Relaxed point defects in TaBO4 (I41/amd)

Each is one defect in a periodic cell, named by the atoms that it adds and removes. Nearby atoms may have rearranged, and its site needn't be the most stable one. Unless it was free, the lattice is the bulk crystal's, which may come from another functional.

B in place of one O atom (B17O63Ta16, charge +3), loosely relaxed in r2SCAN:
96
Lattice="6.223 -6.223 5.4816 6.223 6.223 5.4816 -6.223 -6.223 5.4816" pbc="T T T"
O 1.083 -1.477 2.427
O -1.15 -1.188 2.466
Ta 3.18 1.557 3.416
B 0.098 -1.478 3.469
O 3.074 -2.669 3.814
O 3.108 -0.441 3.839
O -0.027 -2.628 4.326
O 0.097 -0.403 4.418
Ta 0.011 -4.669 4.781
B 3.11 -1.566 4.786
O -4.244 -4.729 5.24
O -1.995 -4.675 5.199
O 2.036 -4.72 5.231
O 4.264 -4.572 5.169
O 4.249 1.547 5.21
O 2.029 1.555 5.219
O 4.231 -1.587 5.743
O 2.005 -1.584 5.758
B 3.175 -4.606 6.104
Ta 6.227 4.646 6.109
B -3.098 -4.675 6.172
Ta 0.003 -1.564 6.172
Ta 6.237 -1.512 6.152
B 3.14 1.518 6.165
O -0.008 -5.782 6.561
O 0.021 -3.555 6.553
O 6.273 -3.598 6.559
O 6.235 0.458 6.57
O 6.191 2.691 6.601
O -3.085 -5.778 7.138
O 3.504 -5.845 7.051
O -3.085 -3.553 7.112
O 3.118 -3.609 7.145
O 3.132 0.42 7.124
O 3.134 2.631 7.139
B 4.975 -6.038 7.358
Ta 3 -7.896 7.528
Ta -3.109 -7.774 7.536
B 0.005 -4.669 7.505
Ta 3.121 -1.564 7.516
B 6.224 1.559 7.547
B 6.354 -4.383 7.65
O -1.123 -7.78 7.944
O 1.09 -7.759 7.933
O 5.12 -1.581 7.922
O 7.339 -1.564 7.937
O -1.098 -1.549 7.943
O 1.125 -1.549 7.948
O 5.166 -4.893 8.322
O 1.144 -4.714 8.46
O -1.08 -4.648 8.487
O 7.377 -4.611 8.497
O 5.116 1.54 8.498
O 7.342 1.559 8.498
B -0.027 -7.771 8.91
Ta 3.04 -4.645 8.949
B 0.013 -1.556 8.889
B 6.224 -1.561 8.89
Ta 3.128 1.51 8.931
Ta 9.339 1.551 8.883
O 3.124 -8.9 9.314
O 3.06 -6.66 9.282
O 3.122 -2.685 9.32
O 9.328 -2.679 9.303
O 3.124 -0.463 9.308
O 9.37 -0.448 9.324
O 0.03 -2.673 9.839
O 6.182 -2.713 9.83
O 0.015 -8.88 9.864
O -0.008 -6.65 9.857
O 6.22 -0.457 9.855
O -0.001 -0.423 9.888
Ta 0.009 -10.884 10.23
B 3.112 -7.767 10.269
Ta -0.003 -4.661 10.283
B 3.111 -1.557 10.274
B 9.339 -1.578 10.265
Ta 6.283 -4.669 10.363
O 4.244 -4.678 10.647
O 1.997 -4.647 10.7
O 2.005 -7.776 11.229
O 4.237 -7.745 11.214
O 10.44 -1.662 11.24
O 4.218 -1.56 11.228
O 8.207 -1.561 11.228
O 1.993 -1.534 11.224
B 3.134 -4.664 11.648
Ta 6.183 -1.546 11.623
O 6.247 -5.772 12.079
O 6.251 -3.548 12.067
O 3.13 -5.775 12.596
O 3.127 -3.55 12.59
Ta 3.122 -7.78 13.008
B 6.24 -4.661 13.031
O 5.127 -4.654 13.964
O 7.356 -4.661 13.979

B in place of one O atom (B17O63Ta16, charge +5), loosely relaxed in r2SCAN:
96
Lattice="6.223 -6.223 5.4816 6.223 6.223 5.4816 -6.223 -6.223 5.4816" pbc="T T T"
O 1.076 -1.515 2.41
O -1.111 -1.176 2.402
Ta 3.138 1.559 3.393
B 0.145 -1.505 3.497
O 3.098 -2.68 3.832
O 3.091 -0.449 3.825
O 0.005 -2.643 4.332
O 0.086 -0.418 4.42
Ta 0.015 -4.667 4.788
B 3.117 -1.568 4.785
O -4.263 -4.699 5.21
O 2.047 -4.718 5.243
O 4.294 -4.679 5.207
O -2.006 -4.647 5.198
O 2.003 1.542 5.197
O 4.226 1.526 5.19
O 4.247 -1.572 5.735
O 2.013 -1.572 5.764
B 3.187 -4.624 6.135
Ta 6.243 -1.523 6.149
B 3.114 1.493 6.132
Ta 6.254 4.498 6.115
B -3.121 -4.661 6.163
Ta 0.031 -1.566 6.2
O -0.022 -5.779 6.552
O 6.198 -3.703 6.561
O 0.015 -3.551 6.567
O 6.222 0.426 6.569
O 6.163 2.652 6.599
O -3.132 -5.774 7.122
O 3.124 -3.573 7.14
O -3.132 -3.546 7.102
O 3.125 0.422 7.109
O 3.13 2.611 7.095
O 3.341 -5.841 7.163
Ta 2.952 -7.963 7.421
Ta -3.093 -7.78 7.546
B -0.037 -4.669 7.497
Ta 3.128 -1.524 7.502
B 6.223 1.5 7.564
B 6.261 -4.353 7.721
O -1.116 -7.775 7.933
O 1.102 -7.721 7.931
O 5.119 -1.592 7.91
O 7.337 -1.597 7.904
O -1.093 -1.517 7.971
O 1.13 -1.508 7.981
B 4.413 -6.197 8.171
O 5.086 -4.916 8.416
O -1.122 -4.663 8.472
O 1.094 -4.712 8.47
O 7.304 -4.633 8.498
O 5.113 1.532 8.498
O 7.339 1.537 8.496
B -0.028 -7.75 8.887
B 6.223 -1.567 8.877
B 0.008 -1.533 8.917
Ta 3.14 1.523 8.925
Ta 9.329 1.538 8.9
Ta 2.93 -4.47 8.986
O 3.394 -6.565 9.231
O 3.142 -8.856 9.272
O 9.339 -2.685 9.286
O 3.107 -2.61 9.333
O 9.347 -0.456 9.305
O 3.126 -0.416 9.314
O 0.022 -8.862 9.844
O -0.017 -6.651 9.843
O 0.028 -2.693 9.833
O 6.161 -2.713 9.816
O 6.222 -0.458 9.836
O -0.011 -0.41 10.003
Ta 0.017 -10.817 10.139
B 9.344 -1.58 10.231
B 3.203 -7.812 10.281
Ta -0.062 -4.71 10.262
B 3.104 -1.487 10.29
Ta 6.245 -4.662 10.376
O 1.946 -4.635 10.718
O 4.202 -4.609 10.668
O 4.274 -7.8 11.231
O 2.044 -7.708 11.155
O 8.185 -1.598 11.177
O 10.438 -1.628 11.228
O 1.983 -1.533 11.228
O 4.208 -1.529 11.229
Ta 6.166 -1.533 11.596
B 3.115 -4.649 11.666
O 6.22 -5.762 12.072
O 6.246 -3.528 12.062
O 3.128 -5.769 12.596
O 3.092 -3.541 12.611
Ta 3.13 -7.771 13.001
B 6.229 -4.649 13
O 5.121 -4.638 13.947
O 7.357 -4.646 13.94

B in place of one O atom (B17O63Ta16, charge -1, atomic moments summing to 1.4 μB), loosely relaxed in r2SCAN:
96
Lattice="6.223 -6.223 5.4816 6.223 6.223 5.4816 -6.223 -6.223 5.4816" pbc="T T T"
O -1.127 -1.599 2.47
O 1.127 -1.599 2.471
B 0 -1.562 3.399
Ta 3.107 1.561 3.436
O 3.119 -2.671 3.839
O 3.102 -0.441 3.833
O 0 -0.424 4.349
O 0 -2.665 4.381
Ta 0.001 -4.665 4.796
B 3.112 -1.553 4.789
O -4.22 -4.651 5.211
O -2 -4.678 5.215
O 2.001 -4.678 5.215
O 4.222 -4.651 5.211
O 2.006 1.55 5.231
O 4.226 1.546 5.207
O 1.999 -1.552 5.741
O 4.221 -1.547 5.751
Ta 0.001 -1.55 6.142
Ta 6.223 4.595 6.081
B -3.119 -4.665 6.17
B 3.12 -4.665 6.17
Ta 6.223 -1.551 6.153
B 3.12 1.547 6.174
O 0.001 -5.774 6.575
O 0.001 -3.552 6.572
O 6.224 -3.48 6.582
O 6.224 0.415 6.588
O 6.224 2.608 6.583
B 6.224 -5.875 6.737
O -3.155 -5.774 7.132
O 3.156 -5.774 7.132
O -3.103 -3.551 7.122
O 3.104 -3.551 7.122
O 3.126 0.436 7.128
O 3.113 2.658 7.131
Ta -3.13 -7.786 7.53
Ta 3.13 -7.786 7.53
B 0 -4.665 7.536
Ta 3.115 -1.556 7.532
B 6.223 1.527 7.539
B 6.224 -4.524 7.602
O -1.115 -1.566 7.913
O 1.116 -1.566 7.914
O -1.117 -7.775 7.95
O 1.117 -7.775 7.951
O 5.108 -1.549 7.96
O 7.34 -1.549 7.961
O -1.118 -4.684 8.482
O 1.118 -4.684 8.482
O 5.109 1.541 8.503
O 7.337 1.541 8.504
O 5.096 -4.496 8.568
O 7.35 -4.496 8.569
B 0 -7.788 8.907
Ta 3.118 -4.662 8.917
B 0 -1.575 8.863
B 6.223 -1.542 8.914
Ta 3.107 1.554 8.91
Ta 9.34 1.553 8.911
O 3.106 -8.894 9.321
O 3.123 -6.665 9.315
O 3.111 -2.665 9.314
O 9.337 -2.665 9.314
O 3.108 -0.446 9.32
O 9.34 -0.446 9.32
O 0 -2.722 9.781
O 0 -0.472 9.797
O 0 -8.886 9.863
O 0 -6.662 9.854
O 6.223 -2.635 9.904
O 6.223 -0.428 9.87
Ta 0 -10.924 10.28
B 3.113 -7.776 10.271
Ta 0.001 -4.681 10.272
Ta 6.224 -4.639 10.306
B 3.119 -1.562 10.278
B 9.328 -1.562 10.278
O 1.998 -4.677 10.688
O 4.218 -4.673 10.713
O 2.003 -7.77 11.233
O 4.225 -7.775 11.223
O 2.024 -1.598 11.221
O 10.423 -1.598 11.221
O 4.233 -1.545 11.24
O 8.214 -1.545 11.239
B 3.104 -4.675 11.656
Ta 6.224 -1.54 11.665
O 6.224 -5.786 12.056
O 6.224 -3.555 12.076
O 3.098 -5.787 12.61
O 3.111 -3.565 12.613
Ta 3.108 -7.779 13.014
B 6.224 -4.679 13.029
O 5.101 -4.69 13.964
O 7.346 -4.69 13.964

B in place of one O atom (B17O63Ta16, charge -3), loosely relaxed in r2SCAN:
96
Lattice="6.223 -6.223 5.4816 6.223 6.223 5.4816 -6.223 -6.223 5.4816" pbc="T T T"
O -1.149 -1.65 2.501
O 1.149 -1.649 2.501
B 0 -1.571 3.39
Ta 3.104 1.563 3.431
O 3.125 -2.664 3.837
O 3.102 -0.437 3.833
O 0 -0.428 4.343
O 0 -2.67 4.392
Ta 0.002 -4.669 4.784
B 3.114 -1.55 4.784
O -1.983 -4.685 5.219
O 1.984 -4.685 5.218
O -4.184 -4.6 5.201
O 4.185 -4.599 5.202
O 2.003 1.546 5.234
O 4.216 1.543 5.203
O 1.998 -1.553 5.732
O 4.213 -1.537 5.753
Ta 0.002 -1.56 6.134
Ta 6.224 -1.542 6.14
Ta 6.224 4.745 6.12
B -3.111 -4.66 6.164
B 3.112 -4.66 6.164
B 3.118 1.545 6.175
O 0 -5.783 6.575
O 0.001 -3.562 6.571
O 6.225 -3.424 6.633
O 6.223 0.42 6.592
O 6.223 2.623 6.573
B 6.223 -5.833 6.695
O -3.155 -5.77 7.128
O 3.156 -5.77 7.128
O -3.095 -3.546 7.125
O 3.095 -3.546 7.125
O 3.129 0.429 7.121
O 3.102 2.655 7.126
Ta -3.148 -7.788 7.525
Ta 3.147 -7.787 7.525
B 0 -4.678 7.539
Ta 3.12 -1.553 7.534
B 6.223 1.551 7.524
B 6.224 -4.529 7.589
O -1.12 -1.594 7.894
O 1.121 -1.594 7.894
O -1.117 -7.775 7.951
O 1.117 -7.774 7.952
O 5.103 -1.536 7.971
O 7.344 -1.535 7.971
O -1.125 -4.699 8.471
O 1.126 -4.7 8.47
O 5.107 1.551 8.501
O 7.339 1.551 8.501
O 5.093 -4.494 8.578
O 7.354 -4.495 8.578
B 0 -7.789 8.924
Ta 3.12 -4.66 8.913
B 0 -1.621 8.856
B 6.223 -1.539 8.914
Ta 3.084 1.564 8.91
Ta 9.363 1.565 8.912
O 3.1 -8.887 9.319
O 3.124 -6.661 9.316
O 3.112 -2.663 9.315
O 9.335 -2.663 9.314
O 3.104 -0.444 9.32
O 9.345 -0.444 9.319
O 0 -2.771 9.732
O 0 -0.512 9.739
O -0.001 -6.64 9.85
O 0 -8.865 9.88
O 6.223 -2.637 9.907
O 6.223 -0.431 9.873
B 3.11 -7.773 10.266
Ta 0.001 -4.641 10.283
Ta 6.224 -4.642 10.304
B 3.119 -1.559 10.283
B 9.329 -1.558 10.283
Ta 0 -11.03 10.42
O 2.009 -4.681 10.684
O 4.222 -4.678 10.717
O 2.011 -7.76 11.234
O 4.226 -7.776 11.214
O 2.04 -1.599 11.223
O 10.407 -1.6 11.223
O 4.242 -1.544 11.235
O 8.205 -1.544 11.234
B 3.106 -4.678 11.657
Ta 6.224 -1.549 11.675
O 6.224 -5.8 12.053
O 6.224 -3.564 12.082
O 3.094 -5.794 12.602
O 3.122 -3.568 12.607
Ta 3.102 -7.776 13.016
B 6.224 -4.693 13.058
O 5.082 -4.715 13.946
O 7.365 -4.715 13.947

B in place of one O atom (B17O63Ta16, charge +2, atomic moments summing to 0.8 μB), loosely relaxed in r2SCAN:
96
Lattice="6.223 -6.223 5.4816 6.223 6.223 5.4816 -6.223 -6.223 5.4816" pbc="T T T"
O 1.088 -1.477 2.447
O -1.162 -1.209 2.496
Ta 3.174 1.555 3.413
B 0.092 -1.486 3.475
O 3.074 -2.672 3.817
O 3.11 -0.444 3.838
O -0.023 -2.634 4.336
O 0.091 -0.409 4.426
Ta 0.02 -4.673 4.782
B 3.108 -1.568 4.784
O -4.21 -4.711 5.222
O -1.976 -4.675 5.199
O 2.042 -4.723 5.233
O 4.273 -4.577 5.175
O 4.238 1.541 5.21
O 2.02 1.55 5.212
O 4.226 -1.589 5.744
O 2.003 -1.584 5.76
B 3.182 -4.611 6.104
Ta 6.221 4.743 6.128
B -3.082 -4.673 6.168
Ta 0.004 -1.563 6.18
Ta 6.234 -1.506 6.15
B 3.132 1.514 6.162
O -0.005 -5.78 6.568
O 0.025 -3.554 6.556
O 6.278 -3.589 6.558
O 6.241 0.464 6.572
O 6.2 2.695 6.597
O -3.073 -5.776 7.133
O 3.479 -5.849 7.059
O -3.082 -3.553 7.109
O 3.119 -3.609 7.142
O 3.131 0.413 7.119
O 3.114 2.621 7.138
B 4.958 -6.059 7.365
Ta 2.999 -7.901 7.516
Ta -3.114 -7.777 7.527
B 0.002 -4.666 7.514
Ta 3.119 -1.569 7.52
B 6.235 1.581 7.538
B 6.365 -4.513 7.555
O -1.124 -7.777 7.947
O 1.087 -7.753 7.937
O -1.106 -1.551 7.94
O 5.118 -1.575 7.919
O 7.338 -1.555 7.934
O 1.121 -1.543 7.956
O 5.153 -4.915 8.325
O 1.14 -4.699 8.468
O 7.376 -4.652 8.477
O -1.084 -4.635 8.491
O 5.124 1.548 8.497
O 7.351 1.562 8.5
B -0.027 -7.754 8.917
Ta 3.038 -4.649 8.946
B 6.223 -1.564 8.886
B 0 -1.546 8.9
Ta 3.137 1.511 8.924
Ta 9.355 1.547 8.888
O 3.129 -8.901 9.313
O 3.053 -6.662 9.285
O 3.131 -2.686 9.318
O 9.309 -2.682 9.298
O 3.136 -0.463 9.307
O 9.364 -0.452 9.325
O 6.186 -2.714 9.819
O 0.021 -8.863 9.868
O -0.013 -6.633 9.863
O 0.013 -2.651 9.85
O 6.218 -0.458 9.853
O -0.032 -0.404 9.871
Ta 0.038 -10.874 10.243
B 3.112 -7.768 10.266
Ta 6.281 -4.665 10.34
Ta -0.006 -4.616 10.302
B 3.118 -1.557 10.28
B 9.324 -1.586 10.273
O 4.249 -4.68 10.646
O 2.006 -4.649 10.703
O 2.007 -7.776 11.23
O 4.237 -7.746 11.213
O 4.237 -1.565 11.224
O 8.181 -1.563 11.222
O 2.03 -1.534 11.231
O 10.391 -1.688 11.254
B 3.138 -4.666 11.648
Ta 6.185 -1.546 11.628
O 6.248 -5.769 12.075
O 6.252 -3.547 12.059
O 3.133 -5.778 12.597
O 3.142 -3.556 12.594
Ta 3.119 -7.782 13.012
B 6.242 -4.658 13.03
O 7.362 -4.657 13.975
O 5.129 -4.649 13.96

B in place of one O atom (B17O63Ta16, charge +4, atomic moments summing to 0.6 μB), loosely relaxed in r2SCAN:
96
Lattice="6.223 -6.223 5.4816 6.223 6.223 5.4816 -6.223 -6.223 5.4816" pbc="T T T"
O 1.071 -1.479 2.412
O -1.151 -1.164 2.456
Ta 3.185 1.559 3.416
B 0.129 -1.476 3.489
O 3.084 -2.674 3.815
O 3.099 -0.444 3.836
O -0.018 -2.625 4.324
O 0.105 -0.394 4.416
Ta 0.015 -4.666 4.78
B 3.11 -1.57 4.786
O -4.247 -4.731 5.229
O -1.992 -4.675 5.2
O 2.048 -4.704 5.228
O 4.294 -4.608 5.187
O 4.256 1.536 5.208
O 2.033 1.554 5.221
O 4.235 -1.589 5.739
O 2.005 -1.587 5.761
B 3.179 -4.578 6.093
Ta 6.241 4.57 6.097
B -3.099 -4.675 6.171
Ta 0.004 -1.563 6.18
Ta 6.239 -1.51 6.155
B 3.145 1.51 6.161
O 6.284 -3.62 6.547
O 0 -5.78 6.554
O 0.02 -3.553 6.554
O 6.24 0.448 6.572
O 6.188 2.676 6.6
O 3.459 -5.857 7.079
O -3.101 -5.779 7.135
O -3.087 -3.555 7.11
O 3.125 -3.607 7.146
O 3.139 0.416 7.121
O 3.15 2.623 7.133
Ta 2.975 -7.924 7.523
Ta -3.103 -7.779 7.537
B 4.819 -6.051 7.513
B -0.001 -4.669 7.498
Ta 3.12 -1.559 7.514
B 6.233 1.538 7.555
B 6.372 -4.288 7.694
O -1.125 -7.768 7.937
O 1.081 -7.757 7.927
O 5.122 -1.587 7.918
O 7.339 -1.576 7.934
O -1.096 -1.537 7.951
O 1.125 -1.536 7.958
O 5.175 -4.893 8.286
O -1.084 -4.657 8.48
O 1.133 -4.714 8.461
O 7.377 -4.584 8.51
O 5.123 1.533 8.499
O 7.348 1.555 8.497
B -0.034 -7.758 8.898
B 6.224 -1.559 8.887
B 0.012 -1.544 8.895
Ta 3.145 1.503 8.927
Ta 9.342 1.542 8.881
Ta 3.01 -4.626 8.965
O 3.124 -8.905 9.311
O 3.063 -6.662 9.281
O 3.122 -2.681 9.321
O 9.344 -2.681 9.303
O 3.126 -0.461 9.309
O 9.364 -0.449 9.323
O 0.012 -8.87 9.847
O 0.032 -2.684 9.832
O 6.17 -2.716 9.824
O -0.007 -6.649 9.851
O 6.225 -0.456 9.85
O -0.003 -0.417 9.923
Ta 0.033 -10.842 10.172
B 3.115 -7.768 10.269
Ta -0.012 -4.683 10.274
B 3.114 -1.555 10.273
B 9.343 -1.579 10.263
Ta 6.289 -4.663 10.379
O 4.242 -4.68 10.639
O 1.987 -4.64 10.708
O 2.004 -7.782 11.226
O 4.241 -7.748 11.214
O 4.217 -1.556 11.227
O 8.205 -1.578 11.219
O 10.447 -1.644 11.245
O 1.993 -1.548 11.221
B 3.137 -4.666 11.649
Ta 6.179 -1.539 11.61
O 6.248 -5.769 12.078
O 6.249 -3.54 12.065
O 3.13 -5.776 12.594
O 3.132 -3.553 12.59
Ta 3.126 -7.781 13.009
B 6.242 -4.657 13.015
O 5.132 -4.65 13.951
O 7.364 -4.65 13.957

B in place of one O atom (B17O63Ta16, charge -2, atomic moments summing to 0.7 μB), loosely relaxed in r2SCAN:
96
Lattice="6.223 -6.223 5.4816 6.223 6.223 5.4816 -6.223 -6.223 5.4816" pbc="T T T"
O -1.142 -1.632 2.49
O 1.142 -1.633 2.49
B 0 -1.566 3.393
Ta 3.103 1.559 3.439
O 3.132 -2.675 3.844
O 3.102 -0.443 3.835
O 0 -0.428 4.344
O -0.001 -2.669 4.388
Ta 0.002 -4.667 4.796
B 3.116 -1.554 4.789
O -1.996 -4.682 5.219
O 1.998 -4.682 5.219
O -4.211 -4.644 5.21
O 4.213 -4.644 5.211
O 2.004 1.546 5.234
O 4.221 1.545 5.207
O 2.001 -1.557 5.736
O 4.219 -1.541 5.755
Ta 0.003 -1.553 6.138
Ta 6.222 4.662 6.108
B -3.12 -4.667 6.17
B 3.121 -4.667 6.171
Ta 6.222 -1.541 6.155
B 3.12 1.545 6.176
O 0.001 -5.777 6.577
B 6.225 -5.823 6.645
O 0.001 -3.557 6.572
O 6.224 -3.44 6.613
O 6.224 0.42 6.596
O 6.224 2.615 6.589
O -3.156 -5.774 7.133
O 3.157 -5.775 7.134
O -3.105 -3.551 7.123
O 3.105 -3.551 7.123
O 3.13 0.431 7.126
O 3.111 2.654 7.131
Ta -3.14 -7.791 7.535
Ta 3.14 -7.791 7.531
B 0.001 -4.67 7.541
Ta 3.115 -1.555 7.532
B 6.223 1.538 7.537
B 6.224 -4.541 7.593
O -1.118 -1.583 7.9
O 1.119 -1.583 7.902
O -1.116 -7.769 7.951
O 1.117 -7.769 7.952
O 5.104 -1.538 7.971
O 7.342 -1.538 7.971
O -1.122 -4.688 8.477
O 1.122 -4.688 8.478
O 5.108 1.544 8.509
O 7.339 1.544 8.509
O 5.093 -4.5 8.571
O 7.353 -4.499 8.571
B 0 -7.771 8.914
Ta 3.12 -4.663 8.917
B 0 -1.591 8.861
B 6.223 -1.54 8.916
Ta 3.098 1.555 8.908
Ta 9.348 1.555 8.912
O 3.094 -8.897 9.326
O 3.123 -6.666 9.317
O 3.109 -2.664 9.316
O 9.339 -2.665 9.315
O 3.105 -0.446 9.321
O 9.343 -0.445 9.321
O 0 -2.745 9.76
O 0 -0.492 9.763
O 0 -8.858 9.872
O 0 -6.639 9.853
O 6.222 -2.637 9.904
O 6.223 -0.43 9.877
Ta -0.001 -10.922 10.281
B 3.108 -7.777 10.272
Ta -0.001 -4.655 10.281
Ta 6.226 -4.643 10.302
B 3.117 -1.561 10.282
B 9.33 -1.561 10.281
O 2.003 -4.679 10.688
O 4.22 -4.677 10.715
O 2.006 -7.763 11.237
O 4.224 -7.779 11.219
O 2.029 -1.595 11.225
O 10.418 -1.594 11.225
O 4.235 -1.546 11.24
O 8.212 -1.547 11.238
B 3.104 -4.678 11.657
Ta 6.226 -1.547 11.671
O 6.224 -5.794 12.049
O 6.223 -3.56 12.076
O 3.093 -5.791 12.607
O 3.114 -3.569 12.612
Ta 3.107 -7.778 13.018
B 6.224 -4.688 13.03
O 5.088 -4.704 13.943
O 7.358 -4.704 13.944

B in place of one Ta atom (B17O64Ta15, charge -2), loosely relaxed in r2SCAN:
96
Lattice="6.223 -6.223 5.4816 6.223 6.223 5.4816 -6.223 -6.223 5.4816" pbc="T T T"
O -1.132 -1.596 2.477
O 1.096 -1.591 2.481
B -0.027 -1.584 3.44
Ta 3.076 1.538 3.428
O 3.087 -2.681 3.822
O 3.061 -0.445 3.824
O -0.05 -2.699 4.381
O -0.048 -0.465 4.389
Ta -0.008 -4.695 4.786
B 3.077 -1.566 4.829
O -4.216 -4.689 5.216
O -2 -4.663 5.2
O 1.986 -4.673 5.208
O 4.203 -4.683 5.222
O 4.234 1.516 5.213
O 2 1.557 5.221
O 1.913 -1.58 5.727
O 4.152 -1.549 5.72
B -3.12 -4.664 6.163
B 3.099 -4.675 6.17
Ta -0.012 -1.569 6.195
B 3.112 1.541 6.177
Ta 6.222 4.699 6.175
O 6.384 0.341 6.493
O 6.21 -5.85 6.632
O -0.001 -5.79 6.578
O -0.033 -3.574 6.576
O 6.229 -3.622 6.604
O 6.22 2.611 6.576
O -3.114 -5.781 7.123
O 3.098 -5.794 7.127
O -3.145 -3.555 7.13
O 3.088 -3.577 7.128
O 3.093 0.443 7.119
O 3.128 2.659 7.13
Ta -3.12 -7.789 7.548
Ta 3.099 -7.792 7.543
B -0.012 -4.677 7.523
B 6.213 -4.67 7.522
Ta 3.279 -1.563 7.466
B 6.274 1.515 7.537
O 1.112 -7.778 7.929
O 1.11 -1.544 7.94
O -1.119 -7.731 7.971
O -1.125 -1.541 7.955
O 5.051 -1.559 8.078
O 7.421 -1.569 8.098
O 5.13 1.461 8.448
O -1.126 -4.691 8.49
O 1.092 -4.656 8.488
O 5.096 -4.685 8.517
O 7.325 -4.698 8.524
O 7.352 1.53 8.492
B 0.011 -7.865 8.92
Ta 3.115 -4.639 8.906
B 6.22 -1.581 8.855
B 0.01 -1.492 8.891
Ta 3.077 1.513 8.905
Ta 9.368 1.55 8.915
O 3.049 -8.888 9.341
O 3.106 -6.659 9.31
O 3.082 -2.692 9.342
O 3.088 -0.438 9.34
O 9.391 -2.699 9.355
O 9.376 -0.45 9.356
O 0.009 -8.989 9.717
O 0.121 -6.688 9.9
O -0.008 -2.65 9.863
O 6.216 -2.699 9.891
O 6.228 -0.456 9.893
O -0.001 -0.424 9.893
Ta -0.029 -4.574 10.237
B 3.097 -7.752 10.264
Ta 6.208 -4.679 10.296
B 3.096 -1.562 10.265
B 9.354 -1.572 10.293
Ta -0.004 -10.758 10.359
O 1.989 -4.676 10.676
O 4.212 -4.679 10.702
B 0.716 -6.867 11.149
O 1.872 -7.608 11.224
O 4.217 -1.56 11.241
O 8.228 -1.575 11.234
O 4.132 -7.796 11.256
O 1.993 -1.573 11.251
O 10.45 -1.579 11.259
Ta 6.213 -1.571 11.642
B 3.105 -4.672 11.655
O 6.205 -5.782 12.055
O 6.212 -3.56 12.086
O 3.093 -5.78 12.62
O 3.108 -3.559 12.601
B 6.219 -4.691 13.045
Ta 3.011 -7.781 13.075
O 5.09 -4.705 13.968
O 7.349 -4.71 13.965

B in place of one Ta atom (B17O64Ta15, charge -1, atomic moments summing to 0.9 μB), loosely relaxed in r2SCAN:
96
Lattice="6.223 -6.223 5.4816 6.223 6.223 5.4816 -6.223 -6.223 5.4816" pbc="T T T"
O -1.129 -1.591 2.471
O 1.102 -1.587 2.477
B -0.024 -1.581 3.43
Ta 3.077 1.54 3.427
O 3.099 -2.68 3.834
O 3.077 -0.448 3.838
O -0.051 -2.696 4.378
O -0.048 -0.466 4.387
Ta -0.007 -4.688 4.79
B 3.098 -1.567 4.83
O -4.216 -4.715 5.208
O -1.999 -4.667 5.196
O 1.983 -4.679 5.206
O 4.204 -4.688 5.221
O 4.231 1.521 5.216
O 1.999 1.557 5.222
O 1.913 -1.58 5.731
O 4.143 -1.551 5.777
B -3.12 -4.673 6.161
B 3.096 -4.682 6.165
Ta -0.046 -1.573 6.175
B 3.109 1.545 6.177
Ta 6.222 4.702 6.17
O 6.386 0.343 6.491
O 0 -5.786 6.578
O 6.216 -5.843 6.627
O -0.03 -3.565 6.576
O 6.215 -3.607 6.619
O 6.225 2.616 6.572
O -3.111 -5.784 7.127
O 3.099 -5.794 7.126
O -3.154 -3.556 7.12
O 3.078 -3.58 7.123
O 3.082 0.444 7.123
O 3.127 2.663 7.132
Ta 3.128 -1.569 7.443
Ta 3.104 -7.789 7.536
B -0.012 -4.674 7.524
B 6.21 -4.671 7.527
B 6.276 1.526 7.536
Ta -3.115 -7.786 7.554
O 1.117 -7.781 7.936
O -1.138 -1.539 7.949
O 1.094 -1.541 7.934
O -1.115 -7.735 7.977
O 7.402 -1.571 8.087
O 5.084 -1.549 8.093
O 5.133 1.464 8.447
O -1.127 -4.685 8.489
O 1.094 -4.65 8.489
O 5.097 -4.682 8.52
O 7.326 -4.697 8.526
O 7.349 1.533 8.494
B 0.014 -7.866 8.927
Ta 3.118 -4.651 8.898
B 6.282 -1.585 8.914
B -0.013 -1.492 8.898
Ta 3.085 1.532 8.9
Ta 9.365 1.55 8.919
O 3.049 -8.889 9.342
O 3.106 -6.661 9.312
O 3.11 -2.684 9.315
O 9.379 -2.695 9.346
O 3.162 -0.464 9.302
O 9.364 -0.455 9.344
O 0.011 -8.992 9.724
O 0.121 -6.688 9.901
O 6.229 -2.696 9.905
O -0.015 -2.645 9.855
O 6.22 -0.463 9.897
O -0.01 -0.422 9.884
Ta -0.037 -4.573 10.232
B 3.089 -7.753 10.258
Ta 6.212 -4.68 10.296
B 3.121 -1.574 10.267
B 9.351 -1.572 10.291
Ta -0.01 -10.762 10.356
O 1.992 -4.664 10.672
O 4.212 -4.674 10.704
B 0.722 -6.859 11.147
O 1.872 -7.61 11.231
O 2.003 -1.564 11.23
O 4.225 -1.573 11.249
O 8.225 -1.57 11.234
O 4.128 -7.797 11.253
O 10.449 -1.576 11.253
B 3.104 -4.667 11.657
Ta 6.218 -1.571 11.669
O 6.205 -5.792 12.055
O 6.215 -3.567 12.09
O 3.091 -5.782 12.618
O 3.105 -3.557 12.609
B 6.219 -4.696 13.046
Ta 3.022 -7.79 13.066
O 5.092 -4.709 13.97
O 7.351 -4.721 13.968
